Relaxed point defects in GaAlSe3 (Cc)

Each is one defect in a periodic cell, named by the atoms that it adds and removes. Nearby atoms may have rearranged, and its site needn't be the most stable one. Unless it was free, the lattice is the bulk crystal's, which may come from another functional.

Br in place of one Se atom (Al10BrGa10Se29, charge -1), loosely relaxed in r2SCAN+rVV10:
50
Lattice="-8.7589 0 6.3361 7.9195 5.8582 6.2804 -7.9195 5.8582 -6.2804" pbc="T T T"
Ga -4.591 7.391 -3.607
Al -5.54 4.921 -3.08
Se -6.905 6.741 -2.284
Se -3.121 8.897 -2.297
Se -3.373 4.824 -2.157
Se -9.975 4.876 -2.218
Ga -6.696 2.903 0.037
Al -6.5 6.818 0.022
Al -13.241 6.89 0.056
Ga -3.305 8.777 0.065
Se -4.33 2.984 0.72
Se -7.639 8.858 0.734
Se -14.503 4.903 0.796
Se -7.807 4.929 0.844
Se -1.162 4.966 0.76
Se -10.986 6.832 0.781
Se -0.954 8.864 0.773
Se -1.001 1.01 0.922
Se -4.337 6.861 0.905
Ga -11.074 2.993 3.21
Ga -4.378 2.955 3.165
Al -7.507 4.864 3.241
Al -0.921 4.941 3.162
Ga -7.698 8.821 3.178
Ga -1.022 8.821 3.208
Al -4.2 10.731 3.187
Se -5.503 0.919 3.907
Se -8.736 2.886 3.91
Se -2.014 2.912 3.856
Br 1.217 4.835 3.91
Se -8.835 6.781 3.949
Se 4.535 6.778 3.901
Se -5.345 8.705 3.874
Se 1.317 8.667 3.877
Se -5.324 4.907 4.023
Se -2.219 6.813 3.953
Ga -2.063 2.933 6.306
Al 4.783 6.846 6.318
Ga -5.456 8.759 6.322
Ga -8.716 2.915 6.367
Al -8.58 6.85 6.373
Al -1.923 6.869 6.366
Se -6.417 3.069 6.96
Se -3.1 8.883 7.038
Se -3.199 4.951 7.129
Se 3.448 4.952 7.058
Se -6.409 6.81 7.188
Se 0.225 6.852 7.223
Al -2.817 4.946 9.537
Se -0.645 4.942 10.341

Br in place of one Se atom (Al10BrGa10Se29, atomic moments summing to 0.6 μB), loosely relaxed in r2SCAN+rVV10:
50
Lattice="-8.7589 0 6.3361 7.9195 5.8582 6.2804 -7.9195 5.8582 -6.2804" pbc="T T T"
Ga -4.625 7.535 -3.576
Al -5.567 4.811 -3.096
Se -6.775 6.764 -2.359
Se -3.052 8.86 -2.291
Se -9.953 4.886 -2.22
Se -3.389 4.896 -2.238
Ga -6.693 2.893 0.046
Al -13.26 6.845 -0.039
Al -6.478 6.833 0.02
Ga 0.031 2.918 0.051
Ga -3.312 8.776 0.088
Se -4.325 3.018 0.71
Se -7.664 8.85 0.723
Se -14.515 4.904 0.787
Se -7.793 4.946 0.813
Se -1.148 4.965 0.771
Se -0.962 8.865 0.78
Se -1 1.008 0.933
Se -11.106 6.876 0.923
Se -4.333 6.854 0.918
Ga -11.057 3.014 3.206
Ga -4.37 2.964 3.156
Al -7.507 4.885 3.227
Al -0.918 4.908 3.182
Ga -7.697 8.831 3.177
Ga -1.046 8.799 3.213
Al -4.177 10.72 3.167
Se -5.507 0.905 3.846
Se -8.72 2.902 3.922
Se -2.02 2.869 3.885
Br 1.232 4.786 3.898
Se -8.828 6.789 3.947
Se 4.524 6.81 3.908
Se 1.296 8.611 3.882
Se -5.341 8.707 3.864
Se -2.226 6.784 3.953
Se -5.351 4.867 4.08
Ga -2.103 2.931 6.334
Al 4.782 6.866 6.325
Ga -5.435 8.757 6.314
Al -8.572 6.859 6.371
Al -1.917 6.873 6.364
Se -6.379 3.003 7.005
Se 3.448 4.957 7.041
Se -3.085 8.895 7.034
Se -3.217 4.966 7.124
Se -6.405 6.823 7.2
Se 0.227 6.847 7.234
Al -2.832 4.977 9.519
Se -0.668 4.941 10.35

Br in place of one Se atom (Al10BrGa10Se29, charge +1), loosely relaxed in r2SCAN+rVV10:
50
Lattice="-8.7589 0 6.3361 7.9195 5.8582 6.2804 -7.9195 5.8582 -6.2804" pbc="T T T"
Al -5.406 4.862 -3.096
Se -6.751 6.768 -2.353
Se -3.225 8.695 -2.399
Se -9.943 4.875 -2.221
Se -3.258 4.86 -2.232
Ga -0.276 2.953 -0.104
Ga -6.667 2.904 0.031
Al -13.046 6.742 0.031
Al -6.478 6.84 0.088
Ga -3.31 8.754 0.066
Se -4.311 3.003 0.732
Se -7.632 8.872 0.739
Se -0.958 8.884 0.732
Se -7.795 4.943 0.81
Se -14.449 4.951 0.819
Se -1.124 5.005 0.79
Se -0.996 1.006 0.914
Se -4.315 6.827 0.924
Se -10.964 6.868 0.985
Ga -11.072 2.941 3.162
Ga -4.37 2.958 3.175
Al -7.501 4.877 3.22
Al -0.863 4.855 3.214
Ga -7.702 8.822 3.186
Ga -1.032 8.809 3.175
Al -4.178 10.709 3.2
Ga 2.331 2.958 3.424
Se -5.498 0.904 3.94
Se -8.693 2.835 3.862
Se -2.012 2.837 3.877
Se -8.828 6.772 3.947
Se -2.165 6.765 3.93
Se 4.502 6.76 3.909
Se -5.348 8.696 3.878
Se 1.324 8.72 3.868
Se 1.314 4.923 4.036
Se -5.374 4.831 4.146
Ga -2.061 2.919 6.32
Al -1.891 6.847 6.346
Al 4.754 6.836 6.327
Ga -5.41 8.748 6.317
Al -8.538 6.889 6.351
Se -3.057 8.873 7.009
Br -6.436 2.889 7.091
Se -3.207 4.942 7.094
Se 3.455 4.934 7.068
Se -6.397 6.837 7.229
Se 0.262 6.846 7.214
Al -2.919 4.88 9.506
Se -0.776 4.868 10.386

Br in place of one Se atom (Al10BrGa10Se29, charge -3), loosely relaxed in r2SCAN+rVV10:
50
Lattice="-8.7589 0 6.3361 7.9195 5.8582 6.2804 -7.9195 5.8582 -6.2804" pbc="T T T"
Al -5.493 4.828 -3.048
Se -3.159 8.773 -2.442
Se -6.918 6.554 -2.257
Se -10.027 4.797 -2.17
Se -3.32 4.898 -2.221
Ga -3.335 8.835 -0.107
Al -6.491 6.835 0.049
Ga -6.661 2.965 0.063
Ga 0.103 2.793 0.599
Se -4.302 2.988 0.698
Al -13.24 7.231 0.656
Se -7.638 8.864 0.748
Se -0.981 8.895 0.746
Se -7.876 4.956 0.806
Se -1.257 5.049 0.824
Se -1.211 0.766 0.854
Se -14.438 5.035 0.872
Se -10.943 6.885 0.948
Se -4.321 6.945 0.873
Ga 1.947 2.472 2.389
Ga -4.403 2.913 3.178
Al -7.546 4.814 3.227
Al -0.736 4.864 3.16
Ga -7.702 8.812 3.206
Ga -1.036 8.813 3.168
Al -4.232 10.774 3.179
Ga -10.963 2.995 3.309
Se -5.244 5.106 3.43
Se 1.477 4.499 3.73
Se 4.533 6.778 3.847
Se -2.029 2.915 3.891
Se 1.316 8.619 3.897
Se -5.346 8.73 3.911
Se -8.81 6.764 3.97
Se -2.049 6.751 4.006
Se -5.4 0.923 4.1
Se -8.696 2.921 4.149
Br -5.739 3.564 6.114
Ga -2.073 2.947 6.339
Al 4.629 6.785 6.272
Al -8.626 6.846 6.406
Al -1.824 6.939 6.405
Ga -5.456 8.842 6.362
Se 3.324 4.91 7.05
Se -3.084 8.888 7.1
Se -3.04 5.038 7.178
Se -6.437 6.887 7.214
Se 0.303 6.914 7.293
Al -2.832 4.86 9.61
Se -0.63 4.939 10.367

Br in place of one Se atom (Al10BrGa10Se29, charge -2, atomic moments summing to 0.6 μB), loosely relaxed in r2SCAN+rVV10:
50
Lattice="-8.7589 0 6.3361 7.9195 5.8582 6.2804 -7.9195 5.8582 -6.2804" pbc="T T T"
Al -5.431 4.922 -3.056
Se -3.508 8.805 -2.583
Se -6.791 6.705 -2.265
Se -9.993 4.856 -2.215
Se -3.278 4.9 -2.203
Ga -3.35 8.734 -0.184
Al -12.827 6.706 -0.057
Ga -6.62 2.929 0.017
Al -6.463 6.801 0.079
Ga 0.152 2.921 0.649
Se -4.262 2.963 0.682
Se -0.988 8.905 0.672
Se -7.803 4.898 0.812
Se -14.363 5.028 0.824
Se -7.581 8.859 0.761
Se -1.066 0.838 0.94
Se -1.285 5.08 0.864
Se -10.708 6.746 0.854
Se -4.308 6.91 0.941
Ga 1.695 3.091 2.774
Ga -4.372 2.927 3.129
Ga -1.028 8.858 3.122
Al -4.16 10.646 3.074
Al -7.57 4.789 3.242
Al -0.953 5.065 3.241
Ga -7.743 8.797 3.202
Ga -10.936 2.986 3.326
Se -5.304 4.99 3.749
Se 1.329 8.723 3.837
Se -5.43 0.818 3.855
Se -2.026 2.952 3.858
Se 4.528 6.796 3.883
Se -5.392 8.714 3.921
Se -8.844 6.757 3.97
Se -2.253 6.929 4.022
Se -8.689 2.923 4.213
Se 1.138 4.989 4.181
Ga -1.998 2.929 6.307
Al 4.775 6.78 6.296
Br -5.62 3.018 6.45
Al -8.64 6.844 6.403
Al -1.835 6.938 6.404
Ga -5.42 8.753 6.378
Se 3.421 4.883 6.973
Se -3.085 4.997 7.085
Se -3.076 8.878 7.127
Se -6.454 6.824 7.226
Se 0.295 6.926 7.289
Al -2.981 4.826 9.517
Se -0.811 4.863 10.362

Br in place of one Se atom (Al10BrGa10Se29, charge +1), relaxed in HSE06:
50
Lattice="-8.7589 0 6.3361 7.9195 5.8582 6.2804 -7.9195 5.8582 -6.2804" pbc="T T T"
Al -5.416 4.816 -3.119
Se -6.751 6.733 -2.361
Se -3.229 8.734 -2.404
Se -9.953 4.853 -2.21
Se -3.287 4.858 -2.229
Ga -6.651 2.894 0.026
Al -13.123 6.82 0.044
Al -6.458 6.836 0.075
Ga -3.325 8.757 0.054
Se -4.296 3.001 0.722
Se -1.088 4.948 0.739
Se -7.634 8.851 0.72
Se -0.967 8.868 0.708
Se -14.447 4.937 0.81
Se -7.766 4.935 0.794
Se -0.975 0.991 0.927
Se -4.307 6.827 0.915
Se -11 6.851 0.953
Ga 2.444 2.707 3.054
Al -1.013 4.853 3.124
Ga -1.018 8.825 3.146
Ga -4.393 2.932 3.157
Ga -11.046 2.959 3.187
Al -7.51 4.862 3.211
Ga -7.691 8.814 3.176
Al -4.175 10.708 3.192
Se -5.491 0.888 3.925
Se -8.69 2.848 3.879
Se -2.02 2.829 3.883
Br 1.245 4.755 3.917
Se -8.819 6.772 3.933
Se -2.141 6.781 3.94
Se 4.528 6.767 3.913
Se -5.343 8.698 3.873
Se 1.322 8.681 3.859
Se -5.376 4.822 4.11
Ga -8.756 2.878 6.314
Ga -2.079 2.901 6.342
Al -8.543 6.875 6.34
Al 4.804 6.851 6.325
Ga -5.398 8.759 6.316
Al -1.874 6.85 6.363
Se -6.374 3.003 7.01
Se -3.048 8.859 7.026
Se -3.191 4.949 7.088
Se 3.486 4.947 7.057
Se -6.403 6.845 7.208
Se 0.286 6.821 7.181
Al -2.903 4.895 9.49
Se -0.775 4.848 10.386

Br in place of one Se atom (Al10BrGa10Se29, atomic moments summing to 0.7 μB), relaxed in HSE06:
50
Lattice="-8.7589 0 6.3361 7.9195 5.8582 6.2804 -7.9195 5.8582 -6.2804" pbc="T T T"
Al -5.445 4.797 -3.089
Se -3.081 8.654 -2.427
Se -6.773 6.64 -2.35
Se -3.302 4.821 -2.221
Se -9.957 4.876 -2.232
Ga -6.668 2.868 0.026
Al -13.145 6.838 0.041
Al -6.449 6.786 0.028
Ga -3.274 8.728 -0.016
Se -4.305 2.967 0.707
Se -1.087 4.943 0.745
Se -7.625 8.809 0.703
Se -0.943 8.848 0.73
Se -14.433 4.929 0.822
Se -7.764 4.909 0.81
Se -0.987 0.981 0.925
Se -10.99 6.832 0.896
Se -4.305 6.841 0.907
Ga -4.368 2.912 3.147
Al -1.068 4.977 3.147
Ga -11.041 2.941 3.192
Ga 2.386 2.868 3.182
Al -7.493 4.837 3.215
Ga -7.678 8.801 3.158
Ga -1.026 8.823 3.171
Al -4.171 10.694 3.159
Se -5.474 0.876 3.903
Se -8.694 2.846 3.904
Se -1.995 2.884 3.857
Se 4.563 6.725 3.899
Se -8.791 6.756 3.935
Se -2.289 6.86 3.949
Se 1.316 8.633 3.865
Se -5.339 8.697 3.865
Se -5.336 4.833 4.049
Br 1.043 5.164 4.039
Ga -8.72 2.866 6.346
Ga -2.068 2.896 6.314
Al 4.802 6.825 6.31
Al -8.535 6.855 6.349
Ga -5.406 8.764 6.313
Al -1.901 6.853 6.356
Se -6.373 2.98 6.982
Se 3.505 4.908 7.023
Se -3.059 8.863 7.032
Se -3.172 4.93 7.104
Se -6.382 6.83 7.187
Se 0.232 6.846 7.247
Al -2.85 4.836 9.517
Se -0.693 4.877 10.343

Br in place of one Se atom (Al10BrGa10Se29, charge -1), relaxed in HSE06:
50
Lattice="-8.7589 0 6.3361 7.9195 5.8582 6.2804 -7.9195 5.8582 -6.2804" pbc="T T T"
Ga -4.588 7.394 -3.595
Al -5.545 4.91 -3.085
Se -6.906 6.723 -2.286
Se -3.145 8.933 -2.284
Se -3.391 4.809 -2.153
Se -9.975 4.87 -2.209
Ga -6.696 2.904 0.034
Al -6.492 6.818 0.014
Al -13.236 6.889 0.049
Ga -3.308 8.775 0.078
Se -4.335 2.987 0.725
Se -7.647 8.842 0.741
Se -14.494 4.911 0.794
Se -7.789 4.932 0.845
Se -1.133 4.962 0.757
Se -10.991 6.837 0.78
Se -0.956 8.862 0.771
Se -1.008 1.016 0.925
Se -4.345 6.862 0.917
Ga -11.078 2.992 3.205
Ga -4.384 2.955 3.164
Al -7.513 4.863 3.239
Al -0.93 4.937 3.157
Ga -7.701 8.82 3.181
Ga -1.025 8.821 3.205
Al -4.191 10.728 3.193
Se -5.492 0.913 3.898
Se -8.744 2.889 3.905
Se -2.019 2.911 3.855
Br 1.193 4.833 3.91
Se 4.549 6.78 3.903
Se -5.35 8.71 3.874
Se 1.309 8.661 3.878
Se -5.332 4.911 4.007
Se -8.832 6.781 3.951
Se -2.212 6.811 3.95
Ga -2.066 2.933 6.301
Al 4.784 6.859 6.319
Ga -5.46 8.763 6.32
Ga -8.707 2.905 6.362
Al -8.575 6.857 6.369
Al -1.913 6.873 6.361
Se -6.411 3.057 6.956
Se -3.107 8.869 7.037
Se -3.182 4.957 7.124
Se 3.472 4.959 7.071
Se -6.415 6.819 7.19
Se 0.223 6.861 7.231
Al -2.807 4.95 9.53
Se -0.648 4.937 10.348
